Relaxed structures: R-3m PtCoO2(01-12) on Fm-3m ZrO2(110)

3 cells of PtCoO2(01-12) on 3 of ZrO2(110), with [01-1-1] along [1-1-2]; the film is strained by +4.2% and +1.1% in the plane and −1.8% along its normal. The learned potential PET-MAD placed the film on the substrate, for up to three pairs of terminations. DFT then relaxed up to 6 Å on each side of the interface, with the rest of the substrate held and the rest of the film rigid, and the same atoms of each slab alone.

The interface (15 Co, 96 O, 15 Pt and 33 Zr atoms), relaxed in r2SCAN+rVV10:
159
Lattice="3.5926 5.0807 0 -7.1852 5.0807 0 0 0 43.2" pbc="T T F"
O -5.389 3.863 6.569
O -1.797 3.863 6.569
O 1.796 3.863 6.569
O -5.389 6.308 6.57
O -1.796 6.308 6.57
O 1.797 6.308 6.57
Zr -3.592 5.079 6.833
Zr 0.001 5.079 6.833
Zr -3.592 10.16 6.833
Zr -1.795 2.539 8.224
Zr -5.387 7.62 8.224
Zr -1.795 7.62 8.224
O 0.001 1.272 8.406
O -3.591 3.796 8.405
O 0.002 3.796 8.405
O -3.592 6.353 8.406
O 0.001 6.353 8.406
O -3.591 8.877 8.405
O -1.796 1.271 10.2
O -5.389 3.819 10.2
O -1.796 3.819 10.2
O 1.797 3.819 10.2
O -5.388 6.352 10.2
O -1.796 6.352 10.2
Zr 0 0 10.273
Zr -3.593 5.081 10.273
Zr 0 5.081 10.273
O 0 1.27 11.989
Zr -1.796 2.54 11.989
Zr 1.796 2.54 11.989
O -3.593 3.81 11.989
O 0 3.81 11.989
O -3.593 6.351 11.989
O 0 6.351 11.989
Zr -1.796 7.621 11.989
O -3.593 8.891 11.989
Zr 0 0 13.785
O -1.796 1.27 13.785
O -5.389 3.811 13.785
O -1.796 3.811 13.785
O 1.796 3.81 13.785
Zr -3.593 5.081 13.785
Zr 0 5.081 13.785
O -5.389 6.351 13.785
O -1.796 6.351 13.785
O 0 1.27 15.581
Zr -1.796 2.54 15.581
Zr 1.796 2.54 15.581
O -3.593 3.81 15.581
O 0 3.81 15.581
O -3.593 6.351 15.581
O 0 6.351 15.581
Zr -1.796 7.621 15.581
O -3.593 8.891 15.581
Zr 0 0 17.378
O -1.796 1.27 17.378
O -5.389 3.811 17.378
O -1.796 3.811 17.378
O 1.796 3.81 17.378
Zr -3.593 5.081 17.378
Zr 0 5.081 17.378
O -5.389 6.351 17.378
O -1.796 6.351 17.378
O 0 1.27 19.174
Zr -1.796 2.54 19.174
Zr 1.796 2.54 19.174
O -3.593 3.81 19.174
O 0 3.81 19.174
O -3.593 6.351 19.174
O 0 6.351 19.174
Zr -1.796 7.621 19.174
O -3.593 8.891 19.174
O 1.814 3.747 20.918
Zr -3.495 5.087 20.938
O -1.783 6.279 20.882
O -1.739 3.727 20.98
Zr -0.018 5.045 20.989
Zr 3.51 5.076 20.966
O -5.309 6.296 21.01
O 1.735 6.267 21.013
O -1.917 8.839 21.027
O 0.05 1.333 22.682
O -3.564 3.853 22.655
Zr -5.384 7.55 22.725
O 0.119 3.857 22.82
O -3.412 6.371 22.81
Zr -1.819 7.748 22.767
Zr -1.806 2.476 22.903
O -0.209 6.435 22.856
O -3.822 8.964 22.931
O 1.852 5.991 24.284
O -5.376 3.858 24.4
Zr -3.578 5.001 24.427
O -1.925 3.667 24.541
Zr -7.018 5.237 24.512
O -5.307 6.4 24.481
Zr -0.11 5.128 24.578
O -1.932 6.066 25.206
O 0.864 3.679 25.396
O 0.441 6.254 26.527
O 3.003 4.598 26.572
O -1.901 8.033 26.794
Pt -1.998 2.742 27.122
Co 1.072 4.461 27.05
Co -1.4 6.261 27.056
Pt 0.489 1.116 27.206
Pt -4.377 4.492 27.237
Co -3.683 7.946 27.175
O -0.837 4.37 27.533
O 1.616 2.72 27.615
O -3.235 6.133 27.607
O 1.309 4.904 28.904
O -1.073 6.567 28.905
O -3.481 8.289 28.979
Pt -1.166 1.412 29.419
Pt -3.532 3.079 29.435
Co 1.845 3.121 29.415
Co -0.547 4.795 29.369
Co -2.934 6.489 29.414
Pt -5.952 4.798 29.483
O -0.017 3.016 29.885
O -2.407 4.699 29.889
O -4.807 6.405 29.907
O 2.127 3.515 31.238
O -0.263 5.205 31.212
O -2.655 6.896 31.235
Co 0.269 3.419 31.707
Co -2.126 5.113 31.707
Pt 3.264 5.112 31.707
Co -4.521 6.806 31.707
Pt 0.868 6.805 31.707
Pt -1.527 8.499 31.707
O 0.809 1.641 32.186
O -1.586 3.335 32.186
O -3.981 5.028 32.186
O 0.556 3.823 33.516
O -1.839 5.517 33.516
O -4.234 7.21 33.516
Co 1.095 2.047 34.01
Co -1.3 3.741 34.01
Co -3.695 5.434 34.01
Pt 1.693 5.43 33.961
Pt -0.702 7.124 33.961
Pt -3.097 8.817 33.961
O -0.763 1.959 34.457
O -3.158 3.653 34.457
O -5.553 5.346 34.457
O 1.366 2.427 35.863
O -1.029 4.121 35.863
O -3.424 5.814 35.863
Pt 2.524 4.066 36.207
Pt 0.129 5.76 36.207
Pt -2.266 7.454 36.207
Co -0.546 2.264 36.258
Co -2.942 3.958 36.258
Co -5.337 5.651 36.258
O 0.027 0.536 36.71
O -2.368 2.229 36.71
O -4.763 3.923 36.71

The strained slab of R-3m PtCoO2(01-12) alone (15 Co, 30 O and 15 Pt atoms), relaxed in r2SCAN+rVV10:
60
Lattice="3.5926 5.0807 0 -7.1852 5.0807 0 0 0 23.04" pbc="T T F"
O 2.922 4.648 6.487
O 0.527 6.341 6.487
O -1.868 8.035 6.487
Pt 0.426 1.116 7.017
Pt -1.969 2.81 7.017
Pt -4.364 4.503 7.017
Co 1.107 4.62 6.957
Co -1.288 6.313 6.957
Co -3.684 8.007 6.957
O 1.59 2.764 7.371
O -0.805 4.457 7.371
O -3.2 6.151 7.371
O 1.322 4.925 8.764
O -1.073 6.618 8.764
O -3.468 8.312 8.764
Co 1.853 3.135 9.207
Co -0.542 4.829 9.207
Co -2.937 6.523 9.207
Pt -1.143 1.438 9.264
Pt -3.538 3.131 9.264
Pt -5.933 4.825 9.264
O -0.009 3.043 9.707
O -2.404 4.736 9.707
O -4.799 6.43 9.707
O 2.139 3.539 11.041
O -0.257 5.233 11.041
O -2.652 6.926 11.041
Co 0.277 3.448 11.52
Co -2.118 5.142 11.52
Pt 3.272 5.14 11.521
Co -4.513 6.835 11.52
Pt 0.877 6.834 11.521
Pt -1.519 8.527 11.521
O 0.817 1.67 12
O -1.578 3.363 12
O -3.973 5.057 12
O 0.564 3.852 13.33
O -1.831 5.545 13.33
O -4.226 7.239 13.33
Co 1.104 2.076 13.824
Co -1.291 3.769 13.824
Co -3.686 5.463 13.824
Pt 1.701 5.459 13.774
Pt -0.694 7.153 13.774
Pt -3.089 8.846 13.774
O -0.755 1.988 14.271
O -3.15 3.681 14.271
O -5.545 5.375 14.271
O 1.374 2.456 15.676
O -1.021 4.15 15.676
O -3.416 5.843 15.676
Pt 2.532 4.095 16.021
Pt 0.137 5.789 16.021
Pt -2.258 7.482 16.021
Co -0.538 2.293 16.072
Co -2.933 3.986 16.072
Co -5.328 5.68 16.072
O 0.035 0.564 16.524
O -2.36 2.258 16.524
O -4.755 3.951 16.524
